Relaxed surfaces of Ir5Ni2Pt2 (P-3m1)

Miller indices refer to the conventional cell with roughly a = 2.7 Å, c = 19.6 Å. A slab's termination, or an adsorbate's site, needn't be the most stable one. Unless it was free, the lattice is the bulk crystal's, which may come from another functional.

A (0001) slab (Ir5Ni2Pt2), relaxed in r2SCAN:
9
Lattice="2.7103 0 0 -1.3552 2.3472 0 0 0 31.4719" pbc="T T F"
Pt 1.355 0.782 7.174
Ni 0 0 9.237
Ir 0 1.565 11.286
Ir 1.355 0.782 13.521
Ir 0 0 15.736
Ir 0 1.565 17.951
Ir 1.355 0.782 20.185
Ni 0 0 22.235
Pt 0 1.565 24.298

A (0001) slab with H added as an adsorbate (HIr35Ni14Pt14, net moment 0.5 μB), relaxed in r2SCAN with the first 35 atoms held:
64
Lattice="-1.3552 7.0416 0 -6.7758 2.3472 0 0 0 31.4719" pbc="T T F"
Pt -1.355 0.782 5.924
Pt -5.421 3.13 5.924
Pt -2.71 3.13 5.924
Pt -6.776 5.477 5.924
Pt -4.065 5.477 5.924
Pt -1.355 5.477 5.924
Pt -5.421 7.824 5.924
Ni 0 0 7.987
Ni -4.065 2.347 7.987
Ni -1.355 2.347 7.987
Ni -5.421 4.694 7.987
Ni -2.71 4.694 7.987
Ni -6.776 7.042 7.987
Ni -4.065 7.042 7.987
Ir -2.71 1.565 10.036
Ir -6.776 3.912 10.036
Ir -4.065 3.912 10.036
Ir -1.355 3.912 10.036
Ir -5.421 6.259 10.036
Ir -2.71 6.259 10.036
Ir -6.776 8.606 10.036
Ir -1.355 0.782 12.271
Ir -5.421 3.13 12.271
Ir -2.71 3.13 12.271
Ir -6.776 5.477 12.271
Ir -4.065 5.477 12.271
Ir -1.355 5.477 12.271
Ir -5.421 7.824 12.271
Ir 0 0 14.486
Ir -4.065 2.347 14.486
Ir -1.355 2.347 14.486
Ir -5.421 4.694 14.486
Ir -2.71 4.694 14.486
Ir -6.776 7.042 14.486
Ir -4.065 7.042 14.486
Ir -2.71 1.565 16.699
Ir -6.776 3.911 16.699
Ir -4.065 3.912 16.702
Ir -1.355 3.913 16.699
Ir -5.421 6.259 16.699
Ir -2.711 6.259 16.699
Ir -6.775 8.606 16.699
Ir -1.355 0.782 18.935
Ir -5.422 3.13 18.931
Ir -2.71 3.128 18.931
Ir -6.777 5.476 18.93
Ir -4.064 5.478 18.931
Ir -1.355 5.478 18.93
Ir -5.42 7.824 18.93
Ni -0.003 0.004 20.984
Ni -4.062 2.344 20.97
Ni -1.357 2.343 20.984
Ni -5.425 4.693 20.97
Ni -2.709 4.699 20.97
Ni -6.776 7.042 20.974
Ni -4.061 7.042 20.984
Pt -4.065 3.912 23.035
Pt -1.355 3.924 23.045
Pt -5.431 6.253 23.045
Pt -6.765 8.6 23.045
Pt -2.741 1.581 23.091
Pt -6.746 3.931 23.091
Pt -2.709 6.224 23.091
H -1.355 0.782 23.993

A (0001) slab with H added as an adsorbate (HIr35Ni14Pt14, net moment 0.4 μB), relaxed in r2SCAN with the first 35 atoms held:
64
Lattice="-1.3552 7.0416 0 -6.7758 2.3472 0 0 0 31.4719" pbc="T T F"
Pt -1.355 0.782 5.924
Pt -5.421 3.13 5.924
Pt -2.71 3.13 5.924
Pt -6.776 5.477 5.924
Pt -4.065 5.477 5.924
Pt -1.355 5.477 5.924
Pt -5.421 7.824 5.924
Ni 0 0 7.987
Ni -4.065 2.347 7.987
Ni -1.355 2.347 7.987
Ni -5.421 4.694 7.987
Ni -2.71 4.694 7.987
Ni -6.776 7.042 7.987
Ni -4.065 7.042 7.987
Ir -2.71 1.565 10.036
Ir -6.776 3.912 10.036
Ir -4.065 3.912 10.036
Ir -1.355 3.912 10.036
Ir -5.421 6.259 10.036
Ir -2.71 6.259 10.036
Ir -6.776 8.606 10.036
Ir -1.355 0.782 12.271
Ir -5.421 3.13 12.271
Ir -2.71 3.13 12.271
Ir -6.776 5.477 12.271
Ir -4.065 5.477 12.271
Ir -1.355 5.477 12.271
Ir -5.421 7.824 12.271
Ir 0 0 14.486
Ir -4.065 2.347 14.486
Ir -1.355 2.347 14.486
Ir -5.421 4.694 14.486
Ir -2.71 4.694 14.486
Ir -6.776 7.042 14.486
Ir -4.065 7.042 14.486
Ir -2.709 1.565 16.701
Ir -6.776 3.912 16.699
Ir -4.066 3.911 16.701
Ir -1.356 3.913 16.701
Ir -5.421 6.259 16.699
Ir -2.711 6.259 16.699
Ir -6.775 8.606 16.699
Ir -1.354 0.782 18.934
Ir -5.421 3.129 18.934
Ir -2.71 3.13 18.929
Ir -6.775 5.476 18.93
Ir -4.065 5.478 18.93
Ir -1.356 5.478 18.934
Ir -5.422 7.824 18.93
Ni 0 0 20.99
Ni -4.069 2.346 20.975
Ni -1.352 2.345 20.975
Ni -5.426 4.689 20.974
Ni -2.71 4.698 20.975
Ni -6.778 7.049 20.974
Ni -4.058 7.04 20.974
Pt -2.723 1.571 23.043
Pt -4.054 3.92 23.043
Pt -1.354 3.898 23.043
Pt -5.421 6.259 23.039
Pt -6.778 3.945 23.096
Pt -2.738 6.241 23.096
Pt -6.747 8.592 23.096
H 0 0 24.002

A (0001) slab with H added as an adsorbate (HIr35Ni14Pt14, net moment 0.5 μB), relaxed in r2SCAN with the first 35 atoms held:
64
Lattice="-1.3552 7.0416 0 -6.7758 2.3472 0 0 0 31.4719" pbc="T T F"
Pt -1.355 0.782 5.924
Pt -5.421 3.13 5.924
Pt -2.71 3.13 5.924
Pt -6.776 5.477 5.924
Pt -4.065 5.477 5.924
Pt -1.355 5.477 5.924
Pt -5.421 7.824 5.924
Ni 0 0 7.987
Ni -4.065 2.347 7.987
Ni -1.355 2.347 7.987
Ni -5.421 4.694 7.987
Ni -2.71 4.694 7.987
Ni -6.776 7.042 7.987
Ni -4.065 7.042 7.987
Ir -2.71 1.565 10.036
Ir -6.776 3.912 10.036
Ir -4.065 3.912 10.036
Ir -1.355 3.912 10.036
Ir -5.421 6.259 10.036
Ir -2.71 6.259 10.036
Ir -6.776 8.606 10.036
Ir -1.355 0.782 12.271
Ir -5.421 3.13 12.271
Ir -2.71 3.13 12.271
Ir -6.776 5.477 12.271
Ir -4.065 5.477 12.271
Ir -1.355 5.477 12.271
Ir -5.421 7.824 12.271
Ir 0 0 14.486
Ir -4.065 2.347 14.486
Ir -1.355 2.347 14.486
Ir -5.421 4.694 14.486
Ir -2.71 4.694 14.486
Ir -6.776 7.042 14.486
Ir -4.065 7.042 14.486
Ir -2.709 1.563 16.7
Ir -6.776 3.912 16.699
Ir -4.067 3.91 16.698
Ir -1.353 3.912 16.698
Ir -5.423 6.259 16.7
Ir -2.711 6.261 16.698
Ir -6.775 8.609 16.7
Ir -1.356 0.781 18.94
Ir -5.42 3.13 18.94
Ir -2.715 3.134 18.919
Ir -6.777 5.478 18.94
Ir -4.059 5.479 18.919
Ir -1.357 5.471 18.919
Ir -5.421 7.824 18.929
Ni -4.054 2.346 20.981
Ni -1.326 2.327 20.978
Ni -6.773 2.383 20.978
Ni -5.453 4.679 20.978
Ni -2.71 4.694 20.986
Ni -4.072 7.032 20.981
Ni -6.781 7.052 20.981
Pt -2.713 1.564 23.041
Pt -4.064 3.914 23.039
Pt -1.358 3.912 23.039
Pt -5.419 6.262 23.041
Pt -2.709 6.257 23.039
Pt -6.774 8.604 23.041
Pt -6.776 3.912 23.155
H -6.776 3.912 24.718

A (0001) slab with O added as an adsorbate (Ir35Ni14OPt14, net moment 0.9 μB), relaxed in r2SCAN with the first 35 atoms held:
64
Lattice="-1.3552 7.0416 0 -6.7758 2.3472 0 0 0 31.4719" pbc="T T F"
Pt -1.355 0.782 5.924
Pt -5.421 3.13 5.924
Pt -2.71 3.13 5.924
Pt -6.776 5.477 5.924
Pt -4.065 5.477 5.924
Pt -1.355 5.477 5.924
Pt -5.421 7.824 5.924
Ni 0 0 7.987
Ni -4.065 2.347 7.987
Ni -1.355 2.347 7.987
Ni -5.421 4.694 7.987
Ni -2.71 4.694 7.987
Ni -6.776 7.042 7.987
Ni -4.065 7.042 7.987
Ir -2.71 1.565 10.036
Ir -6.776 3.912 10.036
Ir -4.065 3.912 10.036
Ir -1.355 3.912 10.036
Ir -5.421 6.259 10.036
Ir -2.71 6.259 10.036
Ir -6.776 8.606 10.036
Ir -1.355 0.782 12.271
Ir -5.421 3.13 12.271
Ir -2.71 3.13 12.271
Ir -6.776 5.477 12.271
Ir -4.065 5.477 12.271
Ir -1.355 5.477 12.271
Ir -5.421 7.824 12.271
Ir 0 0 14.486
Ir -4.065 2.347 14.486
Ir -1.355 2.347 14.486
Ir -5.421 4.694 14.486
Ir -2.71 4.694 14.486
Ir -6.776 7.042 14.486
Ir -4.065 7.042 14.486
Ir -2.71 1.566 16.696
Ir -6.775 3.911 16.696
Ir -4.065 3.912 16.703
Ir -1.356 3.914 16.701
Ir -5.422 6.258 16.701
Ir -2.711 6.259 16.696
Ir -6.774 8.606 16.701
Ir -1.355 0.782 18.929
Ir -5.421 3.131 18.929
Ir -2.711 3.128 18.929
Ir -6.776 5.474 18.931
Ir -4.064 5.476 18.929
Ir -1.357 5.478 18.931
Ir -5.418 7.824 18.931
Ni -6.766 2.35 20.972
Ni -4.025 2.328 20.985
Ni -1.363 2.354 20.972
Ni -5.457 4.669 20.985
Ni -2.713 4.738 20.985
Ni -6.776 7.041 20.968
Ni -4.067 7.031 20.972
Pt -4.065 3.912 23.014
Pt -1.36 3.935 23.032
Pt -5.438 6.243 23.032
Pt -6.753 8.599 23.032
Pt -2.748 1.574 23.098
Pt -6.749 3.94 23.098
Pt -2.699 6.222 23.098
O -1.355 0.782 24.414

A (0001) slab with O added as an adsorbate (Ir35Ni14OPt14, net moment 0.6 μB), relaxed in r2SCAN with the first 35 atoms held:
64
Lattice="-1.3552 7.0416 0 -6.7758 2.3472 0 0 0 31.4719" pbc="T T F"
Pt -1.355 0.782 5.924
Pt -5.421 3.13 5.924
Pt -2.71 3.13 5.924
Pt -6.776 5.477 5.924
Pt -4.065 5.477 5.924
Pt -1.355 5.477 5.924
Pt -5.421 7.824 5.924
Ni 0 0 7.987
Ni -4.065 2.347 7.987
Ni -1.355 2.347 7.987
Ni -5.421 4.694 7.987
Ni -2.71 4.694 7.987
Ni -6.776 7.042 7.987
Ni -4.065 7.042 7.987
Ir -2.71 1.565 10.036
Ir -6.776 3.912 10.036
Ir -4.065 3.912 10.036
Ir -1.355 3.912 10.036
Ir -5.421 6.259 10.036
Ir -2.71 6.259 10.036
Ir -6.776 8.606 10.036
Ir -1.355 0.782 12.271
Ir -5.421 3.13 12.271
Ir -2.71 3.13 12.271
Ir -6.776 5.477 12.271
Ir -4.065 5.477 12.271
Ir -1.355 5.477 12.271
Ir -5.421 7.824 12.271
Ir 0 0 14.486
Ir -4.065 2.347 14.486
Ir -1.355 2.347 14.486
Ir -5.421 4.694 14.486
Ir -2.71 4.694 14.486
Ir -6.776 7.042 14.486
Ir -4.065 7.042 14.486
Ir -2.708 1.565 16.7
Ir -6.776 3.912 16.698
Ir -4.067 3.91 16.7
Ir -1.356 3.914 16.7
Ir -5.421 6.259 16.7
Ir -2.71 6.259 16.698
Ir -6.775 8.607 16.698
Ir -1.356 0.785 18.936
Ir -5.418 3.13 18.936
Ir -2.71 3.13 18.926
Ir -6.777 5.479 18.927
Ir -4.067 5.475 18.927
Ir -1.356 5.475 18.936
Ir -5.418 7.824 18.927
Ni 0 0 20.966
Ni -4.071 2.316 20.978
Ni -1.325 2.358 20.978
Ni -5.467 4.693 20.98
Ni -2.735 4.715 20.978
Ni -4.041 7.002 20.98
Ni -6.754 7.082 20.98
Pt -2.724 1.567 23.021
Pt -4.057 3.923 23.021
Pt -1.35 3.899 23.021
Pt -5.421 6.259 23.028
Pt -6.791 3.949 23.124
Pt -2.735 6.227 23.124
Pt -6.736 8.601 23.124
O 0 0 24.444
